Relaxed structures from a DFT study of these cases:
- tetrakis(ethylmethylamido)hafnium adsorbed on a full inhibitor layer of bis(dimethylamino)dimethylsilane (bound by SiMe2(NMe2)2 + H* → SiC4H12N* + C2H7N; 1.7 per nm²) on amorphous HfO2 with 6.7 OH per nm²
- the reaction Hf(NEtMe)4 → HfC12H32N4(H)* (in which the surface's O-H bond parts, with what it took from the surface in brackets; Hf(NEtMe)4 = tetrakis(ethylmethylamido)hafnium) at a full inhibitor layer of bis(dimethylamino)dimethylsilane (bound by SiMe2(NMe2)2 + H* → SiC4H12N* + C2H7N; 1.7 per nm²) on amorphous HfO2 with 6.7 OH per nm²
- the reaction O-H* + Hf(NEtMe)4 → O-Hf(NEtMe)3* + HNEtMe (Hf(NEtMe)4 = tetrakis(ethylmethylamido)hafnium) at a full inhibitor layer of bis(dimethylamino)dimethylsilane (bound by SiMe2(NMe2)2 + H* → SiC4H12N* + C2H7N; 1.7 per nm²) on amorphous HfO2 with 6.7 OH per nm²
- the reaction O-[C4H12NSi]* + Hf(NEtMe)4 → O-Hf(NEtMe)3* + [C4H12NSi]NEtMe (Hf(NEtMe)4 = tetrakis(ethylmethylamido)hafnium) at a full inhibitor layer of bis(dimethylamino)dimethylsilane (bound by SiMe2(NMe2)2 + H* → SiC4H12N* + C2H7N; 1.7 per nm²) on amorphous HfO2 with 6.7 OH per nm²
- tetrakis(ethylmethylamido)hafnium adsorbed on a full inhibitor layer of bis(dimethylamino)dimethylsilane (bound by SiMe2(NMe2)2 + H* → SiC4H12N* + C2H7N; 1.7 per nm²), less one molecule per cell, on amorphous HfO2 with 6.7 OH per nm²
- the reaction O-H* + Hf(NEtMe)4 → O-Hf(NEtMe)3* + HNEtMe (Hf(NEtMe)4 = tetrakis(ethylmethylamido)hafnium) at a full inhibitor layer of bis(dimethylamino)dimethylsilane (bound by SiMe2(NMe2)2 + H* → SiC4H12N* + C2H7N; 1.7 per nm²), less one molecule per cell, on amorphous HfO2 with 6.7 OH per nm²
- the reaction Hf(NEtMe)4 → HfC12H32N4(H)* (in which the surface's O-H bond parts, with what it took from the surface in brackets; Hf(NEtMe)4 = tetrakis(ethylmethylamido)hafnium) at a full inhibitor layer of bis(dimethylamino)dimethylsilane (bound by SiMe2(NMe2)2 + H* → SiC4H12N* + C2H7N; 1.7 per nm²), less one molecule per cell, on amorphous HfO2 with 6.7 OH per nm²
- the reaction O-[C4H12NSi]* + Hf(NEtMe)4 → O-Hf(NEtMe)3* + [C4H12NSi]NEtMe (Hf(NEtMe)4 = tetrakis(ethylmethylamido)hafnium) at a full inhibitor layer of bis(dimethylamino)dimethylsilane (bound by SiMe2(NMe2)2 + H* → SiC4H12N* + C2H7N; 1.7 per nm²), less one molecule per cell, on amorphous HfO2 with 6.7 OH per nm²

They can include metastable forms and reference structures, such as a clean host or a free molecule. Learned potentials proposed many of the starting structures, and made any amorphous part.

A slab (C20H68Hf29N6O63Si2), relaxed in r2SCAN+rVV10 with the first 49 atoms held:
188
Lattice="11.0452 0 0 -0.3012 10.8186 0 0 0 32.5" pbc="T T F"
H 3.936 6.808 6
O 4.147 7.473 6.655
H 0.503 1.544 7.021
H 2.618 3.776 7.005
O 1.034 0.885 7.479
O 1.971 3.436 7.627
H 6.892 8.544 7.691
O 1.544 9.102 7.869
O 9.528 8.735 8.066
Hf 3.057 7.979 8.209
H 4.377 10.627 8.22
O 2.018 6.307 8.3
O 4.565 9.685 8.312
O 6.901 8.257 8.61
Hf -0.088 9.996 8.559
O 10.165 4.413 8.75
Hf 2.333 1.742 8.914
O 4.261 1.958 8.916
Hf 1.026 4.792 8.981
H 6.879 6.044 8.958
O 9.872 0.572 9.287
O 6.962 5.309 9.578
O 7.571 2.533 9.751
Hf 8.725 8.243 9.782
O 1.72 0.124 9.932
Hf 5.617 9.168 10.042
O 1.548 3.061 10.13
Hf 8.717 4.309 10.109
O 3.958 7.954 10.117
Hf 5.618 2.347 10.356
O 9.403 6.454 10.389
O 10.53 9.066 10.431
O 5.564 0.263 10.567
Hf 8.797 1.012 10.78
O 7.66 9.826 10.836
O 0.983 5.385 10.872
O 5.046 4.194 10.951
O 6.887 7.56 10.973
O 9.74 2.813 11.216
Hf 6.206 5.764 11.69
O 1.466 8.172 11.661
Hf 0.733 10.249 11.7
Hf -0.152 6.857 11.828
Hf 0.517 3.438 11.92
O 7.726 4.499 11.956
O 4.279 2.079 12.061
O 6.846 1.814 12.203
Hf 3.387 7.977 12.179
O 5.192 9.052 12.168
O 9.984 0.182 12.242
O 1.014 1.514 12.372
O 4.163 6.124 12.376
O 2.772 10.185 12.549
Hf 5.166 0.304 12.637
O 10.293 5.044 12.601
Hf 4.043 3.93 12.791
O 9.387 8.113 12.762
Hf 7.359 8.693 12.756
O 2.08 4.114 13.226
O 6.74 6.885 13.483
O 6.673 10.467 13.494
Hf 7.452 3.173 13.605
O 5.785 4.335 13.598
O 0.43 9.91 13.73
O 0.369 6.923 13.913
Hf 10.73 1.053 13.98
O -0.083 3.139 14.207
O 2.985 8.13 14.248
O 8.819 1.726 14.26
O 4.393 0.153 14.511
Hf 10.287 5.174 14.573
Hf 10.086 8.603 14.707
O 3.83 2.935 14.795
O 8.336 4.675 14.821
O 7.934 8.78 14.813
Hf 2.234 10.119 14.751
O 6.498 1.916 15.016
O 1.514 1.191 15.089
Hf 1.848 3.214 15.109
Hf 7.856 0.154 15.159
H 5.715 4.805 15.312
Hf 7.393 6.63 15.395
O 9.587 10.535 15.388
Hf 1.897 6.948 15.473
O 9.466 6.843 15.583
O 0.936 5.05 15.689
O 0.996 8.682 15.895
Hf 4.808 1.521 15.968
O 5.931 5.32 16.12
O 3.348 6.203 16.531
O 6.406 0.023 16.664
O 3.372 0.091 16.78
H 8.329 3.005 16.768
O 6.776 7.75 16.945
O 2.607 3.407 17.049
H 5.945 9.946 17.005
H 8.808 5.088 17.276
H 8.367 1.384 17.51
O 5.135 2.873 17.475
H 4.166 8.658 17.485
H 0.538 0.872 17.633
C 8.47 2.459 17.702
Hf 4.273 4.826 17.658
H 6.343 7.271 17.661
H 1.976 3.585 17.759
H 0.253 9.936 17.751
H 6.069 2.849 17.921
H 9.498 2.611 18.053
H 1.07 6.002 18.051
H 10.815 7.191 18.142
C 0.899 0.032 18.234
H 1.45 7.743 18.155
Si 2.761 0.046 18.321
C 8.707 5.452 18.299
H 8.518 6.524 18.26
C 0.776 6.951 18.509
C 4.169 8.662 18.575
N 7.457 2.848 18.687
H 9.671 5.311 18.792
O 5.892 5.156 18.909
H 4.082 7.615 18.903
H 5.153 9.029 18.923
H 0.437 3.97 18.992
H 3.107 2.443 19.144
N 3.073 9.439 19.099
H 0.434 0.098 19.221
Si 7.371 4.557 19.21
O 3.136 5.029 19.237
H 7.023 0.868 19.252
C 3.368 1.428 19.422
H 0.736 2.28 19.433
H 4.455 1.373 19.518
H 9.359 8.161 19.479
C 7.3 1.819 19.719
C 0.344 3.234 19.802
H 10.307 3.097 19.963
N 0.827 6.856 19.959
H 0.586 8.925 20.058
H 8.22 1.664 20.297
H 2.947 1.253 20.413
H 6.505 2.099 20.411
C 9.727 8.075 20.503
C 3.053 9.427 20.546
C 0.207 8.03 20.563
H 4.799 5.219 20.74
H 6.256 7.017 20.711
Hf 2.042 5.473 20.888
H 9.288 7.181 20.949
H 2.944 8.4 20.919
H 2.208 9.992 20.94
N 0.995 3.706 21
C 7.8 4.567 21.027
H 3.971 9.856 20.982
H 9.361 8.948 21.053
H 8.79 4.118 21.153
H 0.644 0.961 21.378
H 7.861 5.584 21.414
H 4.992 8.054 21.355
H 3.757 3.311 21.567
C 5.785 7.366 21.631
H 0.529 8.105 21.603
H 7.108 4.008 21.655
N 4.366 5.327 21.663
H 10.728 5.794 22.139
C 0.559 2.99 22.184
H 6.528 7.92 22.208
H 2.064 1.427 22.325
C 0.979 1.521 22.254
H 10.502 3.03 22.261
C 4.262 3.985 22.265
H 5.247 3.565 22.503
C 5.251 6.213 22.454
H 6.082 5.616 22.848
N 1.657 6.034 22.877
H 0.541 1.046 23.136
H 0.953 3.508 23.061
C 0.207 6.069 23.06
H 3.677 4.036 23.184
H 4.704 6.593 23.314
H -0.161 7.064 23.35
H 3.187 8.286 23.436
H -0.114 5.364 23.841
C 2.3 6.427 24.115
H 1.58 8.474 24.133
H 3.255 5.909 24.226
C 2.525 7.934 24.231
H 1.692 6.094 24.97
H 2.968 8.201 25.194

A slab (C17H59Hf29N5O63Si2), relaxed in r2SCAN+rVV10 with the first 49 atoms held:
175
Lattice="11.0452 0 0 -0.3012 10.8186 0 0 0 32.5" pbc="T T F"
H 3.936 6.808 6
O 4.147 7.473 6.655
H 0.503 1.544 7.021
H 2.618 3.776 7.005
O 1.034 0.885 7.479
O 1.971 3.436 7.627
H 6.892 8.544 7.691
O 1.544 9.102 7.869
O 9.528 8.735 8.066
Hf 3.057 7.979 8.209
H 4.377 10.627 8.22
O 2.018 6.307 8.3
O 4.565 9.685 8.312
O 6.901 8.257 8.61
Hf -0.088 9.996 8.559
O 10.165 4.413 8.75
Hf 2.333 1.742 8.914
O 4.261 1.958 8.916
Hf 1.026 4.792 8.981
H 6.879 6.044 8.958
O 9.872 0.572 9.287
O 6.962 5.309 9.578
O 7.571 2.533 9.751
Hf 8.725 8.243 9.782
O 1.72 0.124 9.932
Hf 5.617 9.168 10.042
O 1.548 3.061 10.13
Hf 8.717 4.309 10.109
O 3.958 7.954 10.117
Hf 5.618 2.347 10.356
O 9.403 6.454 10.389
O 10.53 9.066 10.431
O 5.564 0.263 10.567
Hf 8.797 1.012 10.78
O 7.66 9.826 10.836
O 0.983 5.385 10.872
O 5.046 4.194 10.951
O 6.887 7.56 10.973
O 9.74 2.813 11.216
Hf 6.206 5.764 11.69
O 1.466 8.172 11.661
Hf 0.733 10.249 11.7
Hf -0.152 6.857 11.828
Hf 0.517 3.438 11.92
O 7.726 4.499 11.956
O 4.279 2.079 12.061
O 6.846 1.814 12.203
Hf 3.387 7.977 12.179
O 5.192 9.052 12.168
O 9.991 0.18 12.241
O 1.018 1.514 12.375
O 4.155 6.125 12.38
Hf 5.163 0.304 12.642
O 10.293 5.043 12.602
O 2.777 10.192 12.559
Hf 4.034 3.928 12.778
O 9.387 8.115 12.766
Hf 7.359 8.692 12.754
O 2.074 4.12 13.221
O 6.734 6.89 13.468
O 6.67 10.463 13.501
Hf 7.458 3.169 13.606
O 5.786 4.332 13.565
O 0.439 9.905 13.741
O 0.362 6.925 13.908
Hf 10.734 1.047 13.983
O -0.085 3.136 14.208
O 8.823 1.721 14.26
O 2.987 8.143 14.251
O 4.397 0.18 14.524
Hf 10.288 5.17 14.577
Hf 10.083 8.597 14.717
O 3.837 2.955 14.782
O 8.332 4.678 14.83
O 7.93 8.769 14.819
Hf 2.247 10.135 14.764
O 6.5 1.922 15.005
O 1.519 1.19 15.095
Hf 1.849 3.216 15.101
H 5.658 4.87 15.121
Hf 7.854 0.157 15.161
Hf 7.4 6.631 15.387
O 9.584 10.531 15.389
Hf 1.884 6.965 15.46
O 9.481 6.831 15.599
O 0.938 5.053 15.692
O 0.985 8.667 15.928
Hf 4.817 1.56 15.988
O 5.836 5.365 15.957
O 3.282 6.296 16.623
O 6.436 0.084 16.696
O 3.403 0.124 16.798
H 8.358 3.393 16.94
O 2.652 3.427 17.005
O 6.861 7.656 16.995
H 5.96 10.042 17.108
H 8.355 1.718 17.525
O 5.207 2.93 17.466
H 4.336 8.709 17.466
Hf 4.342 4.886 17.556
H 2.061 3.661 17.732
H 9.018 5.553 17.726
H 6.465 7.134 17.71
C 8.469 2.767 17.827
H 0.321 9.932 17.783
H 0.582 0.876 17.882
H 6.112 2.956 17.98
H 9.486 2.877 18.227
C 0.685 10.79 18.348
Si 2.848 0.034 18.364
C 4.343 8.693 18.556
O 5.936 5.432 18.664
N 7.435 3.082 18.816
C 8.786 5.689 18.784
H 8.671 6.764 18.94
H 1.624 7.225 18.852
H 4.252 7.64 18.86
H 5.333 9.035 18.914
H 3.08 2.447 19.119
N 3.262 9.469 19.102
O 3.23 4.875 19.207
H -0.101 7.098 19.232
H 7.106 1.073 19.338
Si 7.263 4.788 19.341
H 0.539 3.661 19.416
H 9.657 5.353 19.352
H 0.283 10.729 19.364
C 3.377 1.458 19.452
H 4.461 1.464 19.588
C 0.878 7.382 19.635
C 7.341 2.025 19.826
H 0.845 8.458 19.837
H 0.346 2.038 20.075
C 0.294 3.103 20.332
H 2.925 1.305 20.436
H 8.278 1.9 20.384
H 6.546 2.249 20.537
C 3.208 9.378 20.547
H 10.286 3.341 20.566
N 1.244 6.645 20.831
H 3.067 8.338 20.86
H 2.363 9.945 20.947
Hf 2.458 5.025 20.973
H 4.124 9.763 21.026
C 7.099 4.807 21.19
H 9.573 7.3 21.169
N 1.174 3.488 21.413
H 6.106 4.466 21.496
H 7.207 5.836 21.54
H 7.856 4.204 21.696
H 9.898 5.694 21.832
H 4.673 7.112 21.764
H 0.616 0.847 22.048
C 10.065 6.763 21.982
C 0.515 7.057 22.018
H 0.669 8.138 22.19
N 3.793 5.364 22.492
C 0.779 2.923 22.688
C 4.533 6.596 22.721
H 2.173 1.265 22.771
C 1.095 1.435 22.834
H 10.741 3.075 22.841
H 0.953 6.551 22.889
H 9.586 7.061 22.918
H 5.544 6.349 23.079
H 3.544 3.416 23.249
H 2.914 7.903 23.325
H 1.279 3.472 23.493
C 4.032 4.36 23.513
H 5.107 4.145 23.619
C 3.873 7.551 23.712
H 0.743 1.053 23.796
H 4.509 8.421 23.893
H 3.659 4.651 24.506
H 3.694 7.062 24.672

A slab (C20H68Hf29N6O63Si2), relaxed in r2SCAN+rVV10 with the first 49 atoms held:
188
Lattice="11.0452 0 0 -0.3012 10.8186 0 0 0 32.5" pbc="T T F"
H 3.936 6.808 6
O 4.147 7.473 6.655
H 0.503 1.544 7.021
H 2.618 3.776 7.005
O 1.034 0.885 7.479
O 1.971 3.436 7.627
H 6.892 8.544 7.691
O 1.544 9.102 7.869
O 9.528 8.735 8.066
Hf 3.057 7.979 8.209
H 4.377 10.627 8.22
O 2.018 6.307 8.3
O 4.565 9.685 8.312
O 6.901 8.257 8.61
Hf -0.088 9.996 8.559
O 10.165 4.413 8.75
Hf 2.333 1.742 8.914
O 4.261 1.958 8.916
Hf 1.026 4.792 8.981
H 6.879 6.044 8.958
O 9.872 0.572 9.287
O 6.962 5.309 9.578
O 7.571 2.533 9.751
Hf 8.725 8.243 9.782
O 1.72 0.124 9.932
Hf 5.617 9.168 10.042
O 1.548 3.061 10.13
Hf 8.717 4.309 10.109
O 3.958 7.954 10.117
Hf 5.618 2.347 10.356
O 9.403 6.454 10.389
O 10.53 9.066 10.431
O 5.564 0.263 10.567
Hf 8.797 1.012 10.78
O 7.66 9.826 10.836
O 0.983 5.385 10.872
O 5.046 4.194 10.951
O 6.887 7.56 10.973
O 9.74 2.813 11.216
Hf 6.206 5.764 11.69
O 1.466 8.172 11.661
Hf 0.733 10.249 11.7
Hf -0.152 6.857 11.828
Hf 0.517 3.438 11.92
O 7.726 4.499 11.956
O 4.279 2.079 12.061
O 6.846 1.814 12.203
Hf 3.387 7.977 12.179
O 5.192 9.052 12.168
O 9.961 0.183 12.273
O 0.994 1.493 12.365
O 4.185 6.135 12.35
Hf 5.152 0.305 12.626
O 10.287 5.038 12.604
O 2.776 10.192 12.553
Hf 7.383 8.704 12.739
Hf 4.029 3.953 12.83
O 9.403 8.106 12.79
O 2.058 4.022 13.152
O 6.761 6.896 13.477
O 6.698 10.471 13.475
Hf 7.474 3.161 13.59
O 5.811 4.328 13.613
O 0.439 9.911 13.733
O 0.366 6.891 13.919
Hf 10.789 1.078 14.009
O 3.014 8.123 14.236
O 8.853 1.753 14.287
O -0.052 3.158 14.262
O 4.46 0.068 14.525
Hf 10.243 5.149 14.585
O 3.88 2.751 14.714
Hf 10.142 8.607 14.745
Hf 2.246 10.082 14.745
O 7.942 8.777 14.84
O 8.293 4.705 14.851
H 5.766 4.928 15.002
Hf 7.884 0.157 15.133
O 1.568 1.209 15.112
O 6.529 1.902 15.061
O 3.258 5.232 15.107
Hf 1.926 3.333 15.16
Hf 1.928 6.808 15.344
Hf 7.427 6.717 15.379
O 9.613 10.536 15.42
O 9.466 6.85 15.646
O 0.788 5.067 15.806
Hf 4.799 1.471 15.926
O 5.862 5.384 15.911
O 0.994 8.633 15.868
O 3.108 10.731 16.738
O 6.169 10.765 16.658
Hf 4.116 4.87 16.938
H 6.032 9.824 16.88
O 6.663 7.721 16.974
H 10.83 2.711 17.114
O 2.702 3.416 17.079
H 6.234 3.232 17.221
H 9.471 3.828 17.217
O 2.879 6.643 17.2
O 5.296 3.038 17.33
H 6.011 7.239 17.499
H 0.088 10.308 17.684
C 10.209 3.284 17.807
H 7.481 4.67 17.814
H 2.954 7.448 17.768
H 0.865 1.147 17.962
H 0.447 4.99 17.959
Si 2.508 10.541 18.24
C 0.999 0.128 18.327
H 9.654 2.571 18.426
H 1.677 3.129 18.532
C 0 4.247 18.624
O 4.894 5.628 18.682
H 6.989 0.317 18.823
H 9.431 0.509 18.772
C 7.666 5.015 18.834
H 8.289 5.909 18.753
H 0.726 8.283 18.828
N 2.733 8.907 18.864
H 3.558 1.934 19.016
H 4.815 9.111 19.076
H 2.343 5.238 19.185
H 4.818 0.749 19.312
C 3.738 0.906 19.344
N 1.109 3.523 19.32
H 8.251 4.25 19.346
H 0.622 0.038 19.354
H 7.443 1.904 19.439
H 10.448 4.764 19.381
H 7.374 7.807 19.415
C 1.584 8.27 19.502
C 7.491 0.831 19.643
C 3.964 8.696 19.623
C 8.934 0.361 19.734
H 1.823 7.226 19.717
H 4.154 7.627 19.749
Si 6.07 5.332 19.757
C 2.035 4.503 19.931
H 8.661 10.096 19.922
H 5.316 3.024 20.129
H 2.926 3.988 20.285
H 3.414 0.812 20.383
C 7.144 7.805 20.482
H 1.297 8.743 20.453
H 6.937 0.64 20.564
H 3.938 9.171 20.618
H 6.568 8.718 20.689
N 9.702 1.039 20.77
C 5.599 3.844 20.793
H 1.543 5.027 20.751
N 6.402 6.622 20.868
Hf 0.2 2.305 20.974
H 8.09 7.888 21.044
H 6.414 3.494 21.431
H 8.611 3.507 21.437
H 4.746 4.048 21.444
H 8.991 5.198 21.702
H 0.416 10.328 21.927
C 9.239 0.72 22.115
N 1.604 1.384 22.092
N 10.552 3.838 22.103
C 9.132 4.187 22.118
H 2.164 10.293 22.103
H 2.857 3.067 22.247
C 5.872 6.738 22.204
H 8.22 1.08 22.307
H 5.169 7.581 22.297
H 8.961 10.455 22.296
H 3.681 1.532 22.462
H 5.347 5.83 22.5
C 1.25 10.793 22.463
C 2.745 2.068 22.674
H 0.139 5.735 22.786
H 9.883 1.19 22.871
H 1.353 4.455 22.907
H 6.677 6.91 22.936
C 0.287 4.665 23.003
H 7.395 4.278 23.388
C 8.47 4.12 23.491
H 2.659 2.184 23.761
H 8.633 3.147 23.958
C 1.096 10.531 23.957
H 0.025 4.503 24.056
H 0.976 9.461 24.137
H 8.848 4.891 24.164
H 0.519 0.226 24.354
H 2.27 0.044 24.521

A slab (C20H68Hf29N6O63Si2), relaxed in r2SCAN+rVV10 with the first 49 atoms held:
188
Lattice="11.0452 0 0 -0.3012 10.8186 0 0 0 32.5" pbc="T T F"
H 3.936 6.808 6
O 4.147 7.473 6.655
H 0.503 1.544 7.021
H 2.618 3.776 7.005
O 1.034 0.885 7.479
O 1.971 3.436 7.627
H 6.892 8.544 7.691
O 1.544 9.102 7.869
O 9.528 8.735 8.066
Hf 3.057 7.979 8.209
H 4.377 10.627 8.22
O 2.018 6.307 8.3
O 4.565 9.685 8.312
O 6.901 8.257 8.61
Hf -0.088 9.996 8.559
O 10.165 4.413 8.75
Hf 2.333 1.742 8.914
O 4.261 1.958 8.916
Hf 1.026 4.792 8.981
H 6.879 6.044 8.958
O 9.872 0.572 9.287
O 6.962 5.309 9.578
O 7.571 2.533 9.751
Hf 8.725 8.243 9.782
O 1.72 0.124 9.932
Hf 5.617 9.168 10.042
O 1.548 3.061 10.13
Hf 8.717 4.309 10.109
O 3.958 7.954 10.117
Hf 5.618 2.347 10.356
O 9.403 6.454 10.389
O 10.53 9.066 10.431
O 5.564 0.263 10.567
Hf 8.797 1.012 10.78
O 7.66 9.826 10.836
O 0.983 5.385 10.872
O 5.046 4.194 10.951
O 6.887 7.56 10.973
O 9.74 2.813 11.216
Hf 6.206 5.764 11.69
O 1.466 8.172 11.661
Hf 0.733 10.249 11.7
Hf -0.152 6.857 11.828
Hf 0.517 3.438 11.92
O 7.726 4.499 11.956
O 4.279 2.079 12.061
O 6.846 1.814 12.203
Hf 3.387 7.977 12.179
O 5.192 9.052 12.168
O 9.96 0.183 12.272
O 0.997 1.491 12.363
O 4.186 6.135 12.351
Hf 5.161 0.309 12.627
O 10.28 5.039 12.597
O 2.774 10.187 12.557
Hf 7.38 8.699 12.745
Hf 4.031 3.952 12.831
O 9.402 8.107 12.796
O 2.058 4.035 13.146
O 6.758 6.894 13.482
O 6.703 10.472 13.477
Hf 7.463 3.165 13.589
O 5.806 4.334 13.627
O 0.437 9.908 13.731
O 0.368 6.882 13.918
Hf 10.783 1.076 13.999
O -0.051 3.157 14.24
O 3.013 8.114 14.24
O 8.849 1.759 14.295
O 4.464 0.059 14.523
Hf 10.242 5.149 14.577
O 3.866 2.739 14.692
Hf 10.141 8.608 14.749
Hf 2.249 10.072 14.738
O 8.287 4.708 14.857
O 7.931 8.772 14.854
O 6.516 1.902 15.042
Hf 7.881 0.164 15.138
O 1.561 1.203 15.112
Hf 1.923 3.327 15.149
H 5.731 4.951 15.061
O 3.246 5.223 15.134
Hf 7.435 6.704 15.387
Hf 1.924 6.802 15.353
O 9.609 10.537 15.408
O 9.473 6.845 15.641
O 0.774 5.056 15.813
Hf 4.789 1.474 15.921
O 0.992 8.631 15.862
O 5.838 5.409 15.962
O 6.483 0.007 16.69
O 3.134 10.716 16.74
H 10.559 2.429 16.845
H 9.119 3.441 16.927
H 6.053 9.897 16.945
Hf 4.069 4.849 16.985
H 6.218 3.311 17.096
O 2.684 3.384 17.069
O 6.795 7.659 17.064
O 2.859 6.651 17.219
O 5.306 3.058 17.285
H 0.738 0.596 17.356
C 9.877 2.936 17.531
H 6.13 7.2 17.588
H -0.027 4.749 17.758
H 2.906 7.449 17.802
H 0.127 9.839 18.038
H 9.379 2.171 18.133
Si 2.509 10.532 18.233
H 8.99 10.74 18.227
C 0.67 10.769 18.206
H 1.324 2.881 18.408
C 10.619 3.944 18.381
H 7.685 5.228 18.471
H 4.957 9.22 18.539
O 4.699 5.462 18.839
H 8.601 9.128 18.811
H 3.417 2 18.925
H 7.249 3.565 18.882
N 2.897 8.934 18.877
H 1.753 5.174 19.015
C 8.481 10.193 19.022
H 7.416 10.412 18.96
H 0.597 0.425 19.118
N 0.714 3.32 19.119
H 9.944 4.401 19.116
H 4.72 0.89 19.312
C 3.631 1.001 19.315
C 7.361 4.572 19.286
C 4.291 8.81 19.3
H 4.545 7.757 19.441
H 0.979 8.384 19.551
C 1.575 4.366 19.728
H 7.582 7.235 19.673
C 2.019 8.337 19.876
H 7.276 1.465 20.026
H 2.526 3.922 20.013
H 8.143 4.545 20.045
Si 5.749 5.149 20.031
H 2.287 7.283 20.012
H 4.483 9.345 20.244
H 3.295 0.955 20.354
H 6.592 8.484 20.416
H 10.106 10.242 20.428
C 9.06 10.555 20.383
H 1.095 4.792 20.617
C 7.089 7.523 20.602
N 9.269 1.163 20.707
H 4.914 2.913 20.659
H 9.998 5.78 20.732
C 7.879 1.546 20.938
Hf 10.74 2.531 20.942
H 2.107 8.819 20.864
N 6.165 6.502 21.04
C 5.058 3.853 21.195
H 8.535 9.989 21.168
H 0.912 10.699 21.249
H 7.806 2.579 21.276
H 7.864 7.71 21.362
H 4.089 4.145 21.606
H 7.419 0.9 21.7
C 9.807 5.529 21.78
H 5.729 3.67 22.039
N 10.001 4.1 21.967
H 8.749 5.767 21.957
N 1.127 1.769 22.135
H 4.829 7.793 22.07
C 1.447 0.349 22.21
C 5.444 6.892 22.227
H 2.532 0.231 22.341
H 0.7 6.244 22.46
H 10.466 7.463 22.459
H 4.785 6.092 22.565
C 10.684 6.412 22.661
H 2.9 2.467 23.035
H 6.14 7.12 23.048
H 1.541 3.6 23.083
H 10.377 10.438 23.133
C 1.812 2.545 23.157
C 9.46 3.611 23.228
H 9.547 2.517 23.292
H 8.393 3.857 23.326
C 0.409 10.421 23.316
H 0.736 9.379 23.356
H 10.506 6.234 23.723
H 9.99 4.016 24.098
H 1.564 2.211 24.173
H 0.898 0.046 24.294

A slab (C8H36Hf28N2O63Si2), relaxed in r2SCAN+rVV10 with the first 49 atoms held:
139
Lattice="11.0452 0 0 -0.3012 10.8186 0 0 0 30" pbc="T T F"
H 3.936 6.808 6
O 4.147 7.473 6.655
H 0.503 1.544 7.021
H 2.618 3.776 7.005
O 1.034 0.885 7.479
O 1.971 3.436 7.627
H 6.892 8.544 7.691
O 1.544 9.102 7.87
O 9.528 8.735 8.066
Hf 3.057 7.979 8.209
H 4.377 10.627 8.22
O 2.018 6.307 8.3
O 4.565 9.685 8.312
O 6.901 8.257 8.61
Hf -0.088 9.996 8.559
O 10.165 4.413 8.75
Hf 2.333 1.742 8.914
O 4.261 1.958 8.916
Hf 1.026 4.792 8.981
H 6.879 6.044 8.958
O 9.872 0.572 9.287
O 6.962 5.309 9.578
O 7.571 2.533 9.751
Hf 8.725 8.243 9.782
O 1.72 0.124 9.932
Hf 5.617 9.168 10.042
O 1.548 3.061 10.13
Hf 8.717 4.309 10.109
O 3.958 7.954 10.117
Hf 5.618 2.347 10.356
O 9.403 6.454 10.389
O 10.53 9.066 10.431
O 5.564 0.263 10.567
Hf 8.797 1.012 10.78
O 7.66 9.826 10.836
O 0.983 5.385 10.872
O 5.046 4.194 10.951
O 6.887 7.56 10.973
O 9.74 2.813 11.216
Hf 6.206 5.764 11.69
O 1.466 8.172 11.661
Hf 0.733 10.249 11.7
Hf -0.152 6.857 11.828
Hf 0.517 3.438 11.92
O 7.726 4.499 11.956
O 4.279 2.079 12.061
O 6.846 1.814 12.203
Hf 3.387 7.977 12.179
O 5.192 9.052 12.168
O 9.965 0.172 12.264
O 4.177 6.117 12.343
O 0.994 1.487 12.351
O 2.789 10.184 12.548
Hf 5.15 0.299 12.632
O 10.292 5.037 12.599
Hf 7.384 8.703 12.739
Hf 4.037 3.971 12.813
O 9.41 8.102 12.791
O 2.074 3.961 13.152
O 6.749 6.897 13.464
O 6.695 10.465 13.484
Hf 7.491 3.144 13.594
O 5.804 4.291 13.606
O 0.456 9.911 13.732
O 0.387 6.874 13.915
Hf 10.792 1.066 13.996
O -0.058 3.156 14.226
O 3.018 8.121 14.238
O 8.866 1.74 14.27
O 4.446 0.097 14.53
Hf 10.239 5.158 14.584
Hf 10.16 8.603 14.744
O 8.293 4.712 14.815
O 7.945 8.774 14.835
Hf 2.256 10.085 14.765
H 5.787 4.921 14.908
O 3.873 2.8 14.979
Hf 7.906 0.148 15.136
O 1.567 1.221 15.095
O 6.558 1.886 15.061
Hf 1.882 3.322 15.123
O 3.234 5.225 15.055
Hf 7.442 6.72 15.37
Hf 1.941 6.804 15.362
O 9.625 10.525 15.395
O 9.479 6.849 15.626
O 0.764 5.047 15.826
O 5.87 5.38 15.827
O 1.002 8.626 15.858
Hf 4.89 1.404 16.008
O 6.232 10.774 16.707
O 3.114 10.724 16.772
Hf 4.199 4.834 16.856
O 6.72 7.662 16.99
H 6.127 9.847 16.986
O 2.431 3.612 17.207
O 2.969 6.599 17.176
O 5.029 2.94 17.423
H 1.71 4.18 17.513
H 7.655 4.599 17.507
H 8.156 2.92 17.603
H 6.142 7.163 17.583
H 0.11 9.983 17.75
H 3.008 7.397 17.772
H 0.741 0.888 17.876
H 5.731 3.057 18.148
C 7.972 3.82 18.201
Si 2.49 10.477 18.276
C 0.652 10.732 18.325
O 5.122 5.522 18.527
H 8.917 4.122 18.673
H 4.974 9.213 18.721
N 2.899 8.841 18.832
H 3.266 1.894 19.2
N 6.919 3.568 19.186
H 0.944 8.197 19.276
C 3.594 0.881 19.443
H 4.686 0.867 19.395
H 7.804 6.704 19.388
H 4.537 7.663 19.435
C 4.256 8.718 19.376
H 0.273 10.742 19.351
H 7.49 1.579 19.536
C 1.932 8.212 19.735
Si 6.044 5 19.757
H 2.233 7.177 19.929
C 7.303 2.5 20.101
C 7.253 6.327 20.254
H 4.344 9.16 20.379
H 3.305 0.661 20.476
H 8.222 2.737 20.657
H 6.739 7.179 20.707
H 1.863 8.724 20.708
H 6.505 2.302 20.815
H 4.337 3.627 20.907
H 7.976 5.951 20.982
C 4.979 4.467 21.186
H 4.329 5.297 21.474
H 5.557 4.179 22.067
